Relaxed structures: Pt(111) on MgWO4(010) (wolframite structure)

The metal film is strained to fit the substrate, and the learned potential PET-MAD placed it. DFT then relaxed the substrate's upper half and the film's two nearest planes, with the rest of the film rigid.

The interface (12 Mg, 48 O, 40 Pt and 12 W atoms), relaxed in r2SCAN+rVV10:
112
Lattice="-4.9106 0 0 0.1146 -14.0048 0 0 0 30.1081" pbc="T T F"
O -1.988 -12.786 5.506
O -0.251 -10.532 5.5
O -2.027 -8.118 5.506
O -0.289 -5.864 5.5
O -2.065 -3.45 5.506
O -0.328 -1.196 5.5
Mg -3.555 -13.993 6.029
Mg -3.593 -9.325 6.029
Mg -3.631 -4.656 6.029
W -1.121 -11.654 6.571
W -1.159 -6.986 6.571
W -1.197 -2.318 6.571
O -4.522 -12.694 7.076
O -2.636 -10.632 7.076
O -4.56 -8.025 7.076
O -2.674 -5.964 7.076
O -4.599 -3.357 7.076
O -2.712 -1.295 7.076
O -2.054 -12.688 8.265
O -0.205 -10.649 8.261
O -2.093 -8.019 8.265
O -0.244 -5.981 8.261
O -2.131 -3.351 8.265
O -0.282 -1.312 8.261
W -3.584 -11.673 8.715
W -3.622 -7.005 8.715
W -3.661 -2.337 8.715
Mg -1.151 -9.337 9.537
Mg -1.189 -4.668 9.537
Mg -1.228 0 9.537
O -4.32 -12.871 9.819
O -2.855 -10.47 9.819
O -4.358 -8.203 9.819
O -2.893 -5.802 9.819
O -4.396 -3.535 9.819
O -2.931 -1.134 9.819
O -1.872 -12.866 11.185
O -0.41 -10.463 11.2
O -1.904 -8.193 11.215
O -0.434 -5.812 11.211
O -1.93 -3.541 11.196
O -0.469 -1.134 11.183
Mg -3.615 -9.33 11.474
Mg -3.634 -4.676 11.474
Mg -3.683 0 11.476
W -1.163 -11.659 12.296
W -1.165 -7.003 12.326
W -1.177 -2.346 12.292
O -4.53 -12.688 12.737
O -2.712 -10.667 12.718
O -4.537 -3.333 12.711
O -2.721 -1.313 12.732
O -4.535 -8.017 12.766
O -2.705 -5.981 12.767
O -2.09 -12.714 13.928
O -0.25 -1.286 13.926
O -0.255 -10.645 13.957
O -2.095 -8.046 13.971
O -0.232 -5.948 13.965
O -2.079 -3.349 13.952
W -3.63 -11.691 14.377
W -3.618 -6.994 14.405
W -3.618 -2.304 14.375
Mg -1.111 -14.003 15.055
Mg -1.162 -9.348 15.186
Mg -1.168 -4.645 15.171
O -2.798 -10.535 15.425
O -4.439 -3.475 15.413
O -4.447 -12.831 15.515
O -4.492 -8.083 15.534
O -2.746 -5.904 15.545
O -2.811 -1.158 15.508
Pt -4.76 -13.206 17.794
Pt -4.826 -7.66 17.821
Pt -2.415 -6.223 17.801
Pt -2.448 -0.658 17.793
Pt -2.336 -11.822 17.897
Pt 0.055 -10.425 17.916
Pt -2.362 -9.034 17.9
Pt -0.002 -4.836 17.903
Pt -2.436 -3.45 17.911
Pt -0.02 -2.042 17.921
Pt -1.506 -13.257 20.051
Pt -3.995 -11.837 20.118
Pt -1.561 -10.427 20.142
Pt -4.019 -9.02 20.125
Pt -1.553 -7.596 20.07
Pt -4.024 -6.242 20.088
Pt -1.608 -4.836 20.121
Pt -4.078 -3.426 20.131
Pt -1.638 -2.013 20.125
Pt -4.077 -0.605 20.087
Pt -3.158 -13.221 22.3
Pt -0.714 -11.821 22.3
Pt -3.181 -10.42 22.3
Pt -0.737 -9.02 22.3
Pt -3.204 -7.619 22.3
Pt -0.76 -6.219 22.3
Pt -3.227 -4.818 22.3
Pt -0.783 -3.418 22.3
Pt -3.25 -2.017 22.3
Pt -0.806 -0.617 22.3
Pt -4.795 -13.221 24.566
Pt -2.351 -11.821 24.566
Pt -4.818 -10.42 24.566
Pt -2.374 -9.02 24.566
Pt -4.841 -7.619 24.566
Pt -2.397 -6.219 24.566
Pt -4.863 -4.818 24.566
Pt -2.42 -3.418 24.566
Pt -4.886 -2.017 24.566
Pt -2.443 -0.617 24.566

The substrate's slab alone (12 Mg, 48 O and 12 W atoms), relaxed in r2SCAN+rVV10:
72
Lattice="-4.9106 0 0 0.1146 -14.0048 0 0 0 30.1081" pbc="T T F"
O -1.988 -12.786 5.506
O -0.251 -10.532 5.5
O -2.027 -8.118 5.506
O -0.289 -5.864 5.5
O -2.065 -3.45 5.506
O -0.328 -1.196 5.5
Mg -3.555 -13.993 6.029
Mg -3.593 -9.325 6.029
Mg -3.631 -4.656 6.029
W -1.121 -11.654 6.571
W -1.159 -6.986 6.571
W -1.197 -2.318 6.571
O -4.522 -12.694 7.076
O -2.636 -10.632 7.076
O -4.56 -8.025 7.076
O -2.674 -5.964 7.076
O -4.599 -3.357 7.076
O -2.712 -1.295 7.076
O -2.054 -12.688 8.265
O -0.205 -10.649 8.261
O -2.093 -8.019 8.265
O -0.244 -5.981 8.261
O -2.131 -3.351 8.265
O -0.282 -1.312 8.261
W -3.584 -11.673 8.715
W -3.622 -7.005 8.715
W -3.661 -2.337 8.715
Mg -1.151 -9.337 9.537
Mg -1.189 -4.668 9.537
Mg -1.228 0 9.537
O -4.32 -12.871 9.819
O -2.855 -10.47 9.819
O -4.358 -8.203 9.819
O -2.893 -5.802 9.819
O -4.396 -3.535 9.819
O -2.931 -1.134 9.819
O -1.865 -12.871 11.195
O -0.4 -10.47 11.195
O -1.903 -8.203 11.195
O -0.438 -5.802 11.195
O -1.941 -3.535 11.195
O -0.476 -1.133 11.195
Mg -3.607 -9.337 11.476
Mg -3.645 -4.668 11.476
Mg -3.683 0 11.476
W -1.133 -11.669 12.298
W -1.171 -7.001 12.298
W -1.209 -2.333 12.298
O -4.512 -12.692 12.75
O -2.663 -10.652 12.748
O -4.55 -8.023 12.75
O -2.701 -5.984 12.748
O -4.589 -3.355 12.75
O -2.739 -1.316 12.748
O -2.079 -12.705 13.937
O -0.191 -10.645 13.936
O -2.118 -8.037 13.937
O -0.229 -5.976 13.936
O -2.156 -3.369 13.937
O -0.267 -1.308 13.936
W -3.592 -11.679 14.442
W -3.63 -7.011 14.442
W -3.668 -2.343 14.442
Mg -1.157 -9.343 14.98
Mg -1.195 -4.675 14.98
Mg -1.233 -0.006 14.98
O -4.461 -12.803 15.508
O -2.724 -10.55 15.506
O -4.499 -8.135 15.508
O -2.762 -5.882 15.506
O -4.538 -3.467 15.508
O -2.8 -1.213 15.506

The strained film alone (40 Pt atoms), relaxed in r2SCAN+rVV10:
40
Lattice="-4.9106 0 0 0.1146 -14.0048 0 0 0 30.1081" pbc="T T F"
Pt -0.881 -13.207 17.817
Pt -3.348 -11.806 17.817
Pt -0.904 -10.406 17.817
Pt -3.371 -9.005 17.817
Pt -0.927 -7.605 17.817
Pt -3.393 -6.205 17.817
Pt -0.95 -4.804 17.817
Pt -3.416 -3.404 17.817
Pt -0.973 -2.003 17.817
Pt -3.439 -0.603 17.817
Pt -2.505 -13.194 20.046
Pt -0.061 -11.794 20.046
Pt -2.528 -10.393 20.046
Pt -0.084 -8.993 20.046
Pt -2.551 -7.592 20.046
Pt -0.107 -6.192 20.046
Pt -2.574 -4.791 20.046
Pt -0.13 -3.391 20.046
Pt -2.597 -1.99 20.046
Pt -0.153 -0.59 20.046
Pt -4.131 -13.185 22.236
Pt -1.687 -11.784 22.236
Pt -4.154 -10.384 22.236
Pt -1.71 -8.984 22.236
Pt -4.177 -7.583 22.236
Pt -1.733 -6.183 22.236
Pt -4.2 -4.782 22.236
Pt -1.756 -3.382 22.236
Pt -4.222 -1.981 22.236
Pt -1.779 -0.581 22.236
Pt -0.857 -13.185 24.503
Pt -3.324 -11.784 24.503
Pt -0.88 -10.384 24.503
Pt -3.347 -8.983 24.503
Pt -0.903 -7.583 24.503
Pt -3.37 -6.183 24.503
Pt -0.926 -4.782 24.503
Pt -3.393 -3.382 24.503
Pt -0.949 -1.981 24.503
Pt -3.415 -0.581 24.503
